Relaxed structures from a DFT study of these cases:
- a Si dangling bond (backed by three O) with B in place of the Si near the interface of SiO2 on Si(110)
- a Si dangling bond (backed by three O) near the interface of SiO2 on Si(110)

They can include metastable forms and reference structures, such as a clean host or a free molecule. Learned potentials proposed many of the starting structures, and made any amorphous part.

A periodic cell (BH5O73Si151, charge -2), relaxed in r2SCAN:
230
Lattice="10.8886 0 0 0 11.5491 0 -0.1241 0.8352 31.0585" pbc="T T T"
Si 1.495 4.062 0.546
Si 1.449 0.274 0.605
Si 7.883 2.102 0.622
Si 2.835 6.013 0.678
Si 7.925 6.016 0.666
Si 1.399 7.856 0.677
Si 2.682 9.827 0.712
Si 6.584 0.151 0.818
Si 2.866 2.15 0.759
Si 8.027 9.867 0.775
Si 6.626 4.074 0.854
Si 6.663 7.975 0.899
Si 9.462 2.148 2.426
Si -0.002 4.058 2.443
Si 10.865 0.247 2.492
Si 9.486 5.981 2.462
Si 10.843 7.904 2.55
Si 9.505 9.859 2.588
Si 4.033 5.985 2.695
Si 3.952 9.831 2.698
Si 5.31 0.191 2.757
Si 4.005 2.144 2.783
Si 5.355 4.056 2.787
Si 5.341 7.937 2.799
Si 8.15 2.146 4.45
Si 1.26 0.232 4.504
Si 1.258 4.075 4.476
Si 8.151 5.991 4.466
Si 1.265 7.914 4.525
Si 8.15 9.851 4.539
Si 6.787 0.223 4.568
Si 2.603 2.151 4.623
Si 6.8 4.072 4.597
Si 2.619 5.992 4.559
Si 6.798 7.926 4.61
Si 2.6 9.846 4.588
Si 9.477 2.165 6.412
Si 10.828 4.089 6.43
Si 9.474 6.017 6.425
Si 5.406 0.245 6.481
Si 10.83 0.238 6.457
Si 4.04 2.178 6.489
Si 5.41 4.094 6.495
Si 4.04 6.022 6.453
Si 5.406 7.941 6.507
Si 10.832 7.93 6.471
Si 4.037 9.874 6.47
Si 9.484 9.866 6.476
Si 1.331 4.118 8.343
Si 1.336 0.266 8.366
Si 6.768 0.267 8.394
Si 2.688 2.189 8.406
Si 8.123 2.186 8.353
Si 6.77 4.117 8.402
Si 2.693 6.036 8.384
Si 8.12 6.039 8.363
Si 1.339 7.967 8.378
Si 6.766 7.97 8.422
Si 2.697 9.887 8.409
Si 8.125 9.887 8.401
Si -0.014 0.282 10.299
Si 5.422 0.282 10.324
Si 4.064 2.212 10.315
Si 9.514 2.211 10.26
Si -0.024 4.136 10.273
Si 5.42 4.132 10.325
Si 4.069 6.066 10.298
Si 9.512 6.07 10.266
Si -0.01 7.984 10.313
Si 4.069 9.911 10.329
Si 9.522 9.911 10.295
Si 5.426 7.985 10.355
Si 2.701 2.231 12.229
Si 8.162 2.226 12.191
Si 1.351 4.169 12.19
Si 6.808 4.163 12.222
Si 2.718 6.084 12.22
Si 8.165 6.086 12.2
Si 1.356 8.013 12.239
Si 8.178 9.927 12.228
Si 6.809 11.849 12.223
Si 1.353 11.853 12.225
Si 6.807 8.022 12.265
Si 2.718 9.929 12.265
Si 4.105 2.24 14.115
Si 9.555 2.247 14.087
Si 0.006 4.177 14.117
Si 5.444 4.17 14.142
Si 4.119 6.128 14.115
Si 9.535 6.114 14.108
Si 5.453 11.876 14.149
Si 0.008 8.029 14.181
Si 5.45 8.051 14.208
Si 9.531 9.948 14.162
Si 4.072 9.963 14.214
Si 0.011 11.868 14.162
Si 1.499 4.17 15.944
Si 8.251 2.262 16.025
Si 6.827 4.161 16.041
Si 2.754 6.132 16.014
Si 8.117 6.116 15.984
Si 2.81 2.225 16.062
Si 1.338 8.036 16.144
Si 8.12 9.971 16.055
Si 1.358 11.911 16.102
Si 6.818 11.918 16.061
Si 6.749 8.054 16.189
Si 2.713 9.963 16.172
Si 0.214 4.248 17.845
Si 9.54 5.994 17.806
Si 9.671 2.392 17.924
Si 4.067 6.045 17.946
Si 4.161 2.247 18.004
Si 5.497 4.173 17.99
Si 10.716 8.022 17.993
Si 9.448 10.023 17.963
Si -0.014 11.88 18.041
Si 5.495 11.856 18.012
Si 5.322 7.996 18.148
Si 4.028 10.033 18.158
H 3.261 2.268 19.199
O 8.64 2.82 19.156
O 8.649 5.573 19.15
O 1.038 4.39 19.294
O 3.142 6 19.316
O 6.409 4.201 19.382
O 8.557 10.136 19.368
O 0.893 11.675 19.414
O 6.454 11.764 19.364
O 6.102 7.704 19.606
O 3.159 10.329 19.556
Si 7.991 4.2 19.708
Si 1.944 5.388 20.194
Si 0.307 7.965 20.271
Si 1.79 10.703 20.349
Si 7.447 10.876 20.27
O 1.076 6.617 20.787
O 1.071 9.316 20.76
H 9.877 7.969 20.938
Si 6.117 8.216 21.127
O 6.671 9.736 21.126
O 8.275 4.179 21.282
O 8.094 11.876 21.368
O 2.543 4.572 21.451
O 4.639 8.256 21.813
O 1.972 11.479 21.754
O 6.983 7.235 22.113
O 3.107 2.137 22.333
O 4.982 3.992 22.379
Si 3.379 3.721 22.505
Si 8.736 4.616 22.741
O 6.611 1.995 22.841
O 9.186 6.179 22.843
Si 7.719 0.825 22.855
Si 2.115 1.012 22.935
O 9.99 3.739 23.236
Si 8.093 7.289 23.306
O 0.743 1.715 23.445
Si 6.095 3.408 23.415
Si 4.451 8.355 23.416
O 8.411 8.879 23.506
O 9.064 1.298 23.582
O 7.391 4.357 23.636
O 7.071 11.186 23.717
O 3.208 9.298 23.796
Si 10.24 2.317 23.974
O 2.937 4.058 24.039
O 4.111 6.872 24.001
O 5.815 8.94 24.087
O 2.758 11.833 24.239
Si 7.229 9.708 24.292
H 0.456 9.287 24.656
O 5.33 3.266 24.849
O 0.861 10.151 24.751
Si 2.468 10.338 24.795
O 7.796 6.848 24.862
Si 3.87 3.782 25.345
Si 3.576 6.679 25.524
O 10.146 2.565 25.58
O 1.969 6.923 25.597
O 10.26 7.159 25.94
O 7.644 9.827 25.858
O 9.046 4.88 26.138
O 3.973 5.218 26.096
Si 8.781 6.474 26.099
O 3.203 2.669 26.29
O 3.038 10.14 26.304
O 4.323 7.812 26.38
Si 0.796 7.011 26.708
Si 9.437 3.432 26.751
O 5.533 10.115 26.874
B 6.884 10.188 26.935
Si 4.18 9.275 27.056
O 8.097 2.768 27.385
O 8.094 7.026 27.449
O 1.304 1.288 27.57
Si 2.596 2.245 27.72
O 0.859 5.725 27.656
O 1.067 8.279 27.66
O 10.43 3.575 28.022
O 7.449 10.671 28.074
O 9.801 11.947 28.31
O 9.701 9.338 28.443
O 2.138 3.595 28.494
O 3.692 1.437 28.595
Si 0.765 4.442 28.617
O 3.925 8.947 28.617
O 7.328 4.909 28.675
Si 0.474 12.081 28.737
O 5.879 2.792 28.821
Si 7.403 3.308 28.756
Si 7.376 6.504 28.801
Si 0.373 9.136 28.832
Si 8.882 10.692 28.798
O 5.872 7.109 28.862
O 1.088 10.587 28.888
Si 4.736 7.976 29.642
Si 4.763 1.999 29.675
O 8.251 2.868 30.073
O 8.255 6.92 30.103
O 0.589 1.275 30.17
O 0.53 4.854 30.155
O 0.474 8.463 30.289
O 3.689 6.992 30.387
O 8.72 10.78 30.394
O 5.493 0.832 30.515
H 3.494 10.653 30.622
O 3.962 2.974 30.684
O 5.495 8.942 30.676
H 5.553 4.986 30.769

A periodic cell (BH5O73Si151), relaxed in r2SCAN:
230
Lattice="10.8886 0 0 0 11.5491 0 -0.1241 0.8352 31.0585" pbc="T T T"
Si 1.525 4.105 0.523
Si 1.481 0.32 0.584
Si 7.92 2.152 0.606
Si 7.964 6.07 0.647
Si 2.899 2.199 0.74
Si 2.866 6.058 0.659
Si 1.434 7.903 0.658
Si 2.716 9.876 0.687
Si 6.623 0.202 0.812
Si 6.668 4.127 0.839
Si 8.059 9.917 0.755
Si 6.697 8.024 0.883
Si 9.5 2.2 2.415
Si 0.034 4.113 2.427
Si 9.525 6.036 2.448
Si 0.015 0.301 2.479
Si -0.007 7.959 2.536
Si 9.544 9.912 2.57
Si 5.343 0.247 2.746
Si 4.069 6.038 2.681
Si 3.987 9.884 2.678
Si 4.041 2.2 2.769
Si 5.393 4.112 2.77
Si 5.376 7.991 2.783
Si 8.183 2.194 4.435
Si 1.291 0.279 4.496
Si 1.287 4.122 4.467
Si 2.652 6.041 4.542
Si 8.185 6.038 4.45
Si 1.296 7.963 4.518
Si 8.183 9.899 4.52
Si 6.815 0.268 4.559
Si 2.636 2.201 4.607
Si 6.83 4.117 4.586
Si 6.829 7.97 4.597
Si 2.635 9.896 4.569
Si 10.852 0.272 6.444
Si 9.495 2.193 6.408
Si 10.847 4.122 6.418
Si 4.056 6.041 6.447
Si 9.493 6.047 6.421
Si 5.425 0.273 6.467
Si 4.057 2.199 6.483
Si 5.43 4.12 6.48
Si 5.425 7.968 6.488
Si 10.852 7.966 6.459
Si 4.054 9.896 6.461
Si 9.502 9.895 6.466
Si 8.133 2.196 8.345
Si 1.334 4.121 8.348
Si 1.34 0.27 8.369
Si 6.771 0.27 8.395
Si 2.7 2.197 8.399
Si 6.774 4.121 8.404
Si 2.703 6.044 8.375
Si 8.13 6.049 8.355
Si 1.342 7.968 8.38
Si 6.768 7.971 8.419
Si 2.704 9.895 8.397
Si 8.131 9.894 8.386
Si 4.052 2.196 10.325
Si 9.5 2.194 10.27
Si -0.03 4.125 10.275
Si 5.414 4.122 10.326
Si 4.055 6.048 10.308
Si 9.499 6.052 10.275
Si -0.018 7.971 10.311
Si 5.417 7.974 10.349
Si 4.053 9.895 10.337
Si 9.505 9.892 10.302
Si -0.025 11.818 10.297
Si 5.414 11.82 10.321
Si 2.677 2.197 12.235
Si 8.139 2.194 12.199
Si 1.326 4.131 12.207
Si 6.784 4.125 12.24
Si 2.694 6.053 12.226
Si 8.144 6.054 12.206
Si 8.156 9.895 12.234
Si 1.325 11.814 12.236
Si 6.785 11.81 12.234
Si 1.331 7.976 12.257
Si 6.782 7.983 12.278
Si 2.696 9.899 12.271
Si 4.065 2.183 14.131
Si 9.515 2.194 14.106
Si -0.029 4.124 14.132
Si 4.079 6.07 14.133
Si 9.497 6.061 14.127
Si 5.408 4.114 14.156
Si -0.023 7.978 14.197
Si 5.416 7.996 14.216
Si 4.035 9.905 14.226
Si 9.494 9.893 14.176
Si -0.026 11.817 14.17
Si 5.417 11.823 14.154
Si 8.205 2.204 16.041
Si 1.454 4.109 15.967
Si 2.712 6.07 16.03
Si 8.072 6.054 15.997
Si 2.767 2.166 16.076
Si 6.778 4.099 16.066
Si 8.077 9.911 16.065
Si 1.318 11.851 16.115
Si 6.779 11.858 16.07
Si 1.297 7.973 16.167
Si 6.706 7.992 16.201
Si 2.67 9.903 16.185
Si 9.498 5.943 17.821
Si 9.628 2.336 17.947
Si 0.172 4.197 17.872
Si 4.114 2.186 18.023
Si 5.446 4.117 18.023
Si 4.025 5.996 17.969
Si 10.675 7.969 18.019
Si 9.408 9.969 17.977
Si 5.46 11.805 18.022
Si -0.054 11.826 18.055
Si 5.285 7.945 18.17
Si 3.992 9.981 18.174
O 8.583 5.524 19.138
H 3.205 2.194 19.209
O 8.589 2.771 19.159
O 1.001 4.339 19.309
O 3.071 5.979 19.31
O 6.362 4.14 19.405
O 8.526 10.098 19.373
O 0.859 11.615 19.412
O 6.434 11.726 19.352
O 6.078 7.673 19.611
O 3.126 10.287 19.559
Si 7.947 4.151 19.728
Si 1.9 5.346 20.216
Si 0.271 7.929 20.306
Si 7.424 10.852 20.283
Si 1.763 10.665 20.369
O 1.018 6.566 20.803
O 1.051 9.273 20.772
H 9.833 7.953 20.951
Si 6.096 8.191 21.138
O 6.641 9.714 21.122
O 8.271 4.149 21.286
O 8.078 11.865 21.356
O 2.533 4.542 21.452
O 1.957 11.464 21.75
O 4.617 8.234 21.812
O 6.972 7.216 22.111
O 3.112 2.117 22.323
O 4.98 3.985 22.374
Si 3.381 3.7 22.511
Si 8.736 4.612 22.743
Si 7.719 0.826 22.85
O 6.618 2.001 22.828
O 9.183 6.177 22.821
Si 2.113 1.002 22.933
O 9.995 3.74 23.232
Si 8.093 7.286 23.297
O 0.746 1.713 23.433
Si 6.099 3.409 23.412
Si 4.443 8.35 23.419
O 8.402 8.879 23.48
O 9.071 1.296 23.565
O 7.391 4.364 23.634
O 7.068 11.189 23.707
O 3.198 9.289 23.794
Si 10.245 2.315 23.966
O 2.941 4.043 24.042
O 4.124 6.867 24.011
O 5.812 8.943 24.072
O 2.756 11.823 24.234
Si 7.228 9.709 24.278
H 0.442 9.29 24.685
O 5.34 3.267 24.848
O 0.855 10.152 24.761
Si 2.462 10.331 24.795
O 7.815 6.855 24.856
Si 3.883 3.785 25.346
Si 3.596 6.684 25.536
O 10.154 2.566 25.572
O 1.991 6.944 25.607
O 7.653 9.827 25.842
O 10.284 7.189 25.932
O 9.082 4.902 26.134
O 3.982 5.219 26.101
Si 8.811 6.494 26.087
O 3.226 2.674 26.299
O 3.043 10.139 26.302
O 4.347 7.816 26.394
Si 9.463 3.45 26.738
Si 0.815 7.037 26.709
O 5.545 10.135 26.86
B 6.896 10.203 26.915
Si 4.197 9.289 27.045
O 8.117 2.8 27.379
O 8.127 7.052 27.439
O 1.328 1.309 27.576
Si 2.617 2.267 27.727
O 0.872 5.751 27.659
O 1.084 8.3 27.671
O 10.454 3.587 28.016
O 7.464 10.696 28.052
O 9.818 11.979 28.3
O 9.714 9.366 28.443
O 2.158 3.617 28.507
O 3.71 1.467 28.618
Si 0.782 4.463 28.608
O 3.951 8.981 28.616
Si 7.433 3.345 28.746
O 7.363 4.947 28.697
Si 0.488 12.109 28.733
O 5.909 2.832 28.822
Si 7.415 6.543 28.791
Si 0.386 9.165 28.829
Si 8.895 10.724 28.774
O 5.915 7.152 28.872
O 1.099 10.616 28.907
Si 4.771 8.018 29.632
Si 4.793 2.042 29.671
O 8.282 2.901 30.068
O 8.297 6.967 30.096
O 0.599 1.311 30.17
O 0.548 4.883 30.152
O 0.484 8.5 30.297
O 3.732 7.029 30.388
O 8.732 10.826 30.375
O 5.524 0.88 30.525
H 3.535 10.704 30.605
O 4.009 3.025 30.691
O 5.516 8.988 30.68
H 5.584 5.041 30.767

A periodic cell (BH5O73Si151), relaxed in HSE06:
230
Lattice="10.8886 0 0 0 11.5491 0 -0.1241 0.8352 31.0585" pbc="T T T"
Si 1.528 4.096 0.539
Si 1.489 0.31 0.615
Si 7.922 2.15 0.638
Si 2.867 6.052 0.674
Si 7.962 6.065 0.665
Si 1.436 7.897 0.682
Si 2.72 9.867 0.721
Si 6.617 0.204 0.839
Si 2.902 2.192 0.765
Si 8.048 9.916 0.769
Si 6.67 4.122 0.868
Si 6.693 8.017 0.897
Si 9.503 2.196 2.439
Si 0.033 4.11 2.439
Si 0.014 0.296 2.499
Si 9.524 6.032 2.464
Si -0.009 7.955 2.553
Si 9.543 9.908 2.579
Si 4.07 6.033 2.696
Si 3.99 9.879 2.706
Si 5.342 0.243 2.772
Si 4.046 2.197 2.79
Si 5.395 4.109 2.795
Si 5.376 7.986 2.798
Si 1.292 0.277 4.511
Si 8.185 2.192 4.453
Si 1.287 4.121 4.477
Si 8.187 6.036 4.463
Si 1.296 7.961 4.531
Si 8.185 9.896 4.53
Si 6.82 0.265 4.576
Si 2.635 2.2 4.62
Si 6.835 4.115 4.604
Si 2.651 6.039 4.553
Si 6.832 7.967 4.608
Si 2.634 9.893 4.589
Si 9.499 2.192 6.419
Si 10.849 4.122 6.426
Si 9.497 6.046 6.429
Si 5.427 0.272 6.478
Si 10.853 0.271 6.454
Si 4.059 2.198 6.49
Si 5.431 4.12 6.491
Si 4.059 6.041 6.454
Si 5.427 7.967 6.496
Si 10.854 7.965 6.469
Si 4.057 9.895 6.473
Si 9.505 9.893 6.473
Si 1.345 0.27 8.373
Si 6.775 0.271 8.401
Si 2.702 2.197 8.403
Si 8.135 2.196 8.351
Si 1.339 4.121 8.351
Si 6.777 4.121 8.409
Si 2.706 6.045 8.379
Si 8.132 6.049 8.358
Si 1.346 7.969 8.384
Si 6.771 7.971 8.422
Si 2.708 9.895 8.404
Si 8.133 9.894 8.389
Si 4.057 2.197 10.324
Si 9.505 2.195 10.27
Si -0.026 4.126 10.274
Si 5.417 4.123 10.326
Si 4.06 6.049 10.308
Si 9.504 6.053 10.273
Si -0.015 7.972 10.31
Si 4.059 9.895 10.338
Si 9.51 9.893 10.3
Si -0.022 11.819 10.296
Si 5.418 11.82 10.322
Si 5.421 7.974 10.351
Si 2.679 2.197 12.227
Si 8.143 2.195 12.194
Si 1.332 4.132 12.201
Si 6.79 4.126 12.233
Si 2.699 6.054 12.222
Si 8.148 6.055 12.2
Si 8.161 9.896 12.229
Si 1.331 11.814 12.23
Si 6.791 11.81 12.23
Si 1.337 7.978 12.25
Si 6.788 7.984 12.275
Si 2.701 9.899 12.267
Si 4.072 2.183 14.116
Si 9.524 2.193 14.094
Si -0.023 4.125 14.123
Si 5.411 4.114 14.142
Si 4.085 6.072 14.125
Si 9.505 6.062 14.116
Si 5.422 11.822 14.145
Si -0.017 7.978 14.186
Si 5.422 7.996 14.21
Si 4.041 9.904 14.218
Si 9.501 9.892 14.167
Si -0.02 11.816 14.158
Si 1.466 4.108 15.95
Si 8.214 2.203 16.024
Si 6.79 4.096 16.041
Si 2.719 6.071 16.021
Si 8.076 6.055 15.978
Si 2.776 2.164 16.058
Si 8.081 9.909 16.052
Si 1.328 11.849 16.097
Si 6.787 11.857 16.057
Si 1.3 7.971 16.154
Si 6.71 7.991 16.195
Si 2.673 9.901 16.17
Si 9.505 5.938 17.797
Si 9.642 2.337 17.924
Si 0.183 4.198 17.852
Si 4.13 2.183 17.997
Si 5.465 4.109 17.994
Si 4.039 5.984 17.955
Si 10.672 7.968 17.999
Si 9.413 9.974 17.962
Si -0.044 11.828 18.032
Si 5.465 11.798 18.006
Si 5.284 7.942 18.165
Si 3.991 9.981 18.159
O 8.612 2.767 19.14
O 8.595 5.512 19.111
H 3.225 2.199 19.183
O 1.007 4.341 19.288
O 3.101 5.936 19.3
O 6.429 11.709 19.339
O 6.382 4.125 19.37
O 8.539 10.116 19.358
O 0.865 11.62 19.389
O 3.127 10.297 19.539
O 6.069 7.672 19.607
Si 7.962 4.142 19.703
Si 1.912 5.335 20.2
Si 0.282 7.923 20.281
Si 1.762 10.669 20.346
Si 7.428 10.85 20.27
O 1.054 9.274 20.733
O 1.047 6.572 20.768
H 9.853 7.938 20.941
Si 6.107 8.186 21.134
O 6.66 9.701 21.105
O 8.281 4.145 21.261
O 8.064 11.865 21.348
O 2.517 4.533 21.45
O 1.934 11.456 21.736
O 4.634 8.232 21.816
O 6.982 7.214 22.108
O 3.068 2.107 22.312
O 4.956 3.949 22.363
Si 3.357 3.682 22.506
Si 8.72 4.595 22.726
Si 7.704 0.807 22.846
O 6.604 1.98 22.835
O 9.174 6.156 22.818
Si 2.082 0.986 22.926
O 9.962 3.712 23.231
Si 8.094 7.268 23.303
O 0.715 1.688 23.434
Si 6.08 3.391 23.4
Si 4.453 8.342 23.42
O 8.408 8.858 23.491
O 9.048 1.271 23.574
O 7.363 4.357 23.597
O 7.055 11.159 23.686
O 3.222 9.297 23.787
Si 10.218 2.293 23.971
O 2.932 4.024 24.039
O 4.105 6.87 24.011
O 5.825 8.913 24.08
O 2.737 11.815 24.222
Si 7.232 9.692 24.277
H 0.485 9.246 24.644
O 5.332 3.262 24.839
O 0.877 10.109 24.774
Si 2.478 10.323 24.793
O 7.826 6.834 24.862
Si 3.877 3.777 25.339
Si 3.589 6.681 25.538
O 10.131 2.551 25.575
O 1.988 6.942 25.63
O 7.656 9.837 25.836
O 10.283 7.156 25.956
O 9.065 4.88 26.146
O 3.976 5.212 26.086
Si 8.807 6.471 26.101
O 3.228 2.671 26.303
O 3.073 10.135 26.293
O 4.35 7.805 26.393
Si 0.812 7.03 26.732
Si 9.462 3.436 26.751
O 5.565 10.117 26.881
B 6.911 10.21 26.913
Si 4.214 9.276 27.047
O 8.13 2.788 27.419
O 8.121 7.028 27.451
O 1.35 1.297 27.605
Si 2.631 2.264 27.735
O 0.887 5.754 27.69
O 1.064 8.297 27.689
O 10.472 3.588 28.008
O 7.489 10.72 28.034
O 9.84 11.977 28.33
O 2.168 3.614 28.506
O 9.713 9.371 28.483
O 3.733 1.478 28.623
Si 0.795 4.456 28.617
O 3.964 8.963 28.616
O 7.369 4.936 28.724
Si 7.446 3.338 28.781
Si 7.414 6.529 28.809
Si 8.899 10.734 28.789
Si 0.508 12.098 28.76
O 5.925 2.827 28.862
O 5.914 7.131 28.891
Si 0.384 9.162 28.854
O 1.109 10.604 28.929
Si 4.773 8.005 29.643
Si 4.797 2.044 29.694
O 8.291 2.905 30.106
O 8.29 6.956 30.115
O 0.621 1.292 30.197
O 0.563 4.859 30.165
O 0.492 8.501 30.321
O 3.729 7.029 30.405
O 8.7 10.838 30.383
O 5.515 0.886 30.559
H 3.54 10.694 30.641
O 3.999 3.021 30.707
O 5.519 8.971 30.69
H 5.584 5.031 30.797
